Relaxed structures: Si0.3125Ge0.6875/Si0.375Ge0.625 on Si(001)

Each layer is strained to the substrate's lattice, and an alloy is one quasirandom cell.

A superlattice of the two layers (Ge62Si34), relaxed in r2SCAN:
96
Lattice="7.682 0 0 0 7.682 0 0 0 34.0068" pbc="T T T"
Si 0.022 0.006 0.703
Si 7.675 3.833 0.672
Ge 3.847 3.868 0.66
Ge 3.814 7.655 0.685
Si 1.899 0.011 2.088
Ge 1.893 3.831 2.085
Ge 5.789 3.844 2.099
Ge 5.782 7.678 2.092
Ge 1.938 1.891 3.537
Ge 1.906 5.791 3.499
Ge 5.775 5.765 3.546
Ge 5.742 1.916 3.556
Ge 0.003 1.891 4.998
Si 3.835 1.917 4.962
Ge 0.013 5.792 4.991
Ge 3.827 5.763 4.958
Ge 3.834 0.027 6.391
Ge 0.009 3.849 6.411
Ge 3.829 3.812 6.388
Si 0.007 7.675 6.415
Ge 1.894 0.003 7.847
Ge 5.759 3.865 7.846
Ge 5.787 7.658 7.82
Ge 1.92 3.837 7.872
Si 1.885 1.915 9.259
Ge 5.802 1.912 9.266
Si 1.937 5.767 9.254
Si 5.746 5.772 9.259
Ge 3.811 1.911 10.631
Si 3.837 5.773 10.61
Si 0.033 1.915 10.683
Ge 0.005 5.765 10.66
Si 0.008 3.817 12.043
Ge 3.837 3.873 12.032
Si 0.03 0.023 12.065
Ge 3.811 7.652 12.06
Si 1.898 0 13.466
Ge 5.786 0.009 13.457
Ge 1.897 3.842 13.473
Ge 5.789 3.833 13.456
Ge 1.942 1.888 14.905
Ge 5.74 1.92 14.93
Ge 1.904 5.794 14.895
Ge 5.778 5.762 14.893
Si 3.834 1.912 16.342
Ge 3.848 5.77 16.332
Ge 0.008 1.911 16.364
Ge 7.676 5.773 16.367
Si 3.864 0.022 17.728
Si 0.006 3.845 17.737
Si 3.837 3.82 17.695
Si 7.66 7.68 17.775
Si 5.75 0.021 19.124
Ge 5.752 3.818 19.108
Ge 1.932 3.87 19.115
Ge 1.933 7.654 19.131
Ge 1.923 1.928 20.545
Si 5.758 1.9 20.512
Ge 5.731 5.784 20.539
Si 1.951 5.754 20.561
Ge 3.876 1.923 21.948
Ge 7.646 1.924 21.95
Ge 0.025 5.757 21.954
Si 3.819 5.758 21.954
Ge 0.005 0.002 23.402
Ge 7.656 3.838 23.424
Ge 3.867 3.864 23.387
Ge 3.836 7.658 23.367
Ge 1.934 0.028 24.849
Ge 1.933 3.814 24.849
Si 5.748 3.849 24.825
Ge 5.749 7.674 24.824
Ge 5.73 1.947 26.244
Si 1.951 1.918 26.276
Ge 5.733 5.734 26.252
Ge 1.948 5.765 26.282
Ge 0.021 1.921 27.669
Si 3.822 1.922 27.672
Si 3.854 5.761 27.694
Ge 7.668 5.761 27.693
Si 3.867 0.005 29.039
Si 3.839 3.837 29.029
Si 7.656 0.002 29.08
Si 0.002 3.84 29.069
Si 5.754 0.023 30.438
Ge 5.755 3.814 30.447
Ge 1.928 3.873 30.446
Ge 1.928 7.65 30.437
Si 5.762 1.889 31.841
Ge 1.919 1.918 31.855
Si 1.939 5.764 31.881
Ge 5.741 5.792 31.861
Ge 3.869 1.911 33.257
Ge 7.653 1.909 33.284
Ge 0.024 5.769 33.296
Si 3.818 5.77 33.255
